Relaxed surfaces of TaRu3 (P-6m2)

Miller indices refer to the conventional cell with roughly a = 2.8 Å, c = 8.9 Å. A slab's termination, or an adsorbate's site, needn't be the most stable one. Unless it was free, the lattice is the bulk crystal's, which may come from another functional.

A (0001) slab (6 Ru and 2 Ta atoms), relaxed in r2SCAN with the first 4 atoms held:
8
Lattice="2.7544 0 0 -1.3772 2.3854 0 0 0 30.6335" pbc="T T F"
Ta 0 0 11.904
Ru 0 1.59 14.275
Ru 0 0 16.359
Ru 0 1.59 18.443
Ru 0 0 7.543
Ru 0 1.59 9.547
Ta 0 0 20.822
Ru 0 1.59 22.968

A (0001) slab (6 Ru and 2 Ta atoms), relaxed in r2SCAN with the first 3 atoms held:
8
Lattice="2.7544 0 0 -1.3772 2.3854 0 0 0 30.3474" pbc="T T F"
Ru 0 0 11.904
Ru 0 1.59 13.989
Ta 0 0 16.359
Ta 0 0 7.474
Ru 0 1.59 9.823
Ru 0 1.59 18.723
Ru 0 0 20.821
Ru 0 1.59 22.832

A (10-10) slab (21 Ru and 7 Ta atoms), relaxed in r2SCAN with the first 12 atoms held:
28
Lattice="2.7544 0 0 0 8.9088 0 0 0 30.0075" pbc="T T F"
Ta 0 0 12.221
Ru 0 4.454 12.221
Ru 1.377 2.37 13.016
Ru 1.377 6.539 13.016
Ta 1.377 0 14.606
Ru 1.377 4.454 14.606
Ru 0 2.37 15.401
Ru 0 6.539 15.401
Ta 0 0 16.992
Ru 0 4.454 16.992
Ru 1.377 2.37 17.787
Ru 1.377 6.539 17.787
Ta 0 0 7.399
Ru 0 4.454 7.665
Ru 1.377 2.282 8.278
Ru 1.377 6.627 8.278
Ta 1.377 0 9.79
Ru 1.377 4.454 9.842
Ru 0 2.346 10.627
Ru 0 6.562 10.627
Ru 1.377 4.454 19.381
Ta 1.377 0 19.506
Ru 0 2.334 20.168
Ru 0 6.575 20.168
Ru 0 4.454 21.7
Ta 0 0 22.034
Ru 1.377 2.345 22.361
Ru 1.377 6.564 22.361

A (10-11) slab (21 Ru and 7 Ta atoms), relaxed in r2SCAN with the first 12 atoms held:
28
Lattice="2.7544 0 0 1.3772 9.2227 0 0 0 30.1065" pbc="T T F"
Ta 1.377 7.989 12.058
Ru 2.754 5.493 12.213
Ru 2.754 3.069 13.211
Ru 1.377 0.85 13.44
Ta 2.754 7.372 14.363
Ru 1.377 4.876 14.518
Ru 1.377 2.452 15.515
Ru 2.754 0.233 15.744
Ta 1.377 6.755 16.667
Ru 2.754 4.26 16.822
Ru 2.754 1.835 17.819
Ru 2.754 8.839 18.048
Ta 2.754 0.113 7.4
Ru 2.754 6.95 7.802
Ru 2.754 4.316 8.675
Ru 1.377 2.064 8.835
Ta 2.754 8.619 9.686
Ru 1.377 6.122 9.956
Ru 1.377 3.697 10.906
Ru 2.754 1.461 11.095
Ru 1.377 3.675 19.121
Ta 2.754 6.093 19.128
Ru 1.377 1.238 20.101
Ru 1.377 8.248 20.337
Ru 2.754 3.136 21.319
Ta 1.377 5.513 21.592
Ru 2.754 0.67 22.267
Ru 2.754 7.681 22.457

A (10-12) slab (21 Ru and 7 Ta atoms), relaxed in r2SCAN with the first 12 atoms held:
28
Lattice="2.7544 0 0 0 10.1058 0 0 0 27.9352" pbc="T T F"
Ru 1.377 3.137 11.656
Ru 0 8.442 11.791
Ru 1.377 0.548 12.074
Ta 0 5.601 12.074
Ru 0 2.01 13.759
Ru 1.377 7.316 13.894
Ta 1.377 4.475 14.177
Ru 0 9.528 14.177
Ru 1.377 0.884 15.861
Ru 0 6.189 15.996
Ta 0 3.349 16.279
Ru 1.377 8.402 16.279
Ta 0 8.066 7.611
Ru 0 0.531 7.692
Ru 1.377 5.594 7.697
Ru 1.377 2.802 7.996
Ru 0 4.294 9.616
Ru 1.377 9.559 9.672
Ta 1.377 6.831 9.849
Ru 0 1.682 9.972
Ru 0 9.885 17.987
Ru 1.377 5.074 18.1
Ru 0 7.282 18.388
Ta 1.377 2.178 18.461
Ru 1.377 8.85 19.975
Ru 0 3.883 20.068
Ru 1.377 6.142 20.352
Ta 0 1.045 20.618

A (20-21) slab (27 Ru and 9 Ta atoms), relaxed in r2SCAN with the first 14 atoms held:
36
Lattice="2.7544 0 0 1.3772 17.9766 0 0 0 25.4219" pbc="T T F"
Ru 2.754 6.059 10.879
Ru 1.377 12.929 10.996
Ru 2.754 10.757 11.508
Ta 1.377 17.344 11.588
Ru 2.754 14.889 12.061
Ru 2.754 3.782 12.179
Ru 1.377 1.611 12.69
Ta 2.754 8.197 12.77
Ru 1.377 5.742 13.243
Ru 2.754 12.612 13.361
Ru 1.377 10.441 13.872
Ta 2.754 17.027 13.952
Ru 1.377 14.572 14.425
Ru 1.377 3.465 14.543
Ru 2.754 4.36 7.701
Ta 2.754 8.801 8.007
Ru 1.377 2.13 8.147
Ru 1.377 6.435 8.565
Ru 2.754 13.206 8.839
Ta 2.754 17.642 9.066
Ru 1.377 10.976 9.166
Ru 1.377 4.023 9.849
Ru 1.377 15.291 9.75
Ru 2.754 1.852 10.383
Ta 1.377 8.505 10.374
Ru 2.754 1.27 15.046
Ta 1.377 7.887 15.194
Ru 2.754 5.481 15.595
Ru 1.377 12.264 15.689
Ru 2.754 10.043 16.17
Ta 1.377 16.71 16.467
Ru 2.754 14.311 16.583
Ru 2.754 3.186 16.836
Ru 1.377 0.989 17.224
Ta 2.754 7.567 17.583
Ru 1.377 5.206 17.772

A (20-23) slab (30 Ru and 10 Ta atoms), relaxed in r2SCAN with the first 16 atoms held:
40
Lattice="2.7544 0 0 1.3772 19.2011 0 0 0 25.5599" pbc="T T F"
Ru 1.377 14.038 10.77
Ta 2.754 16.534 10.916
Ru 2.754 9.281 11.43
Ru 1.377 11.511 11.469
Ru 1.377 3.993 11.877
Ta 2.754 6.489 12.023
Ru 1.377 18.437 12.537
Ru 1.377 1.466 12.576
Ru 2.754 13.149 12.984
Ta 1.377 15.645 13.129
Ru 1.377 8.392 13.644
Ru 2.754 10.622 13.683
Ru 2.754 3.104 14.091
Ta 1.377 5.6 14.236
Ru 2.754 0.577 14.79
Ru 2.754 17.548 14.751
Ta 2.754 8.363 7.577
Ru 1.377 5.954 7.688
Ru 2.754 0.938 8.25
Ru 1.377 3.224 8.261
Ta 1.377 17.545 8.541
Ru 2.754 15.162 8.788
Ru 1.377 10.119 9.236
Ru 2.754 12.358 9.325
Ru 2.754 4.859 9.725
Ta 1.377 7.383 9.762
Ru 1.377 0.078 10.341
Ru 2.754 2.325 10.375
Ru 1.377 12.302 15.198
Ta 2.754 14.738 15.418
Ru 2.754 7.528 15.831
Ru 1.377 9.769 15.878
Ru 1.377 2.304 16.203
Ta 2.754 4.679 16.625
Ru 1.377 16.601 16.847
Ru 2.754 18.877 16.866
Ru 2.754 11.502 17.291
Ta 1.377 13.854 17.693
Ru 1.377 6.688 17.851
Ru 2.754 8.898 17.951

A (10-13) slab (21 Ru and 7 Ta atoms), relaxed in r2SCAN with the first 10 atoms held:
28
Lattice="2.7544 0 0 1.3772 11.4271 0 0 0 27.8526" pbc="T T F"
Ta 2.754 3.958 12.034
Ru 2.754 6.802 12.278
Ru 2.754 0.118 13.029
Ru 1.377 8.924 12.964
Ta 1.377 2.464 13.894
Ru 1.377 5.308 14.138
Ru 2.754 7.431 14.823
Ru 2.754 10.051 14.889
Ta 2.754 0.97 15.753
Ru 2.754 3.814 15.998
Ru 1.377 4.91 7.84
Ta 2.754 7.24 8.115
Ru 2.754 9.746 8.638
Ru 2.754 0.488 9.352
Ru 2.754 3.206 9.474
Ta 1.377 5.633 10.141
Ru 1.377 8.304 10.392
Ru 2.754 10.432 11.093
Ru 1.377 1.594 11.237
Ru 1.377 5.925 16.674
Ru 1.377 8.556 16.784
Ta 2.754 10.821 17.665
Ru 1.377 2.379 17.775
Ru 2.754 7.131 18.54
Ru 2.754 4.431 18.595
Ru 2.754 0.771 19.506
Ta 1.377 9.272 19.567
Ru 1.377 2.894 20.169
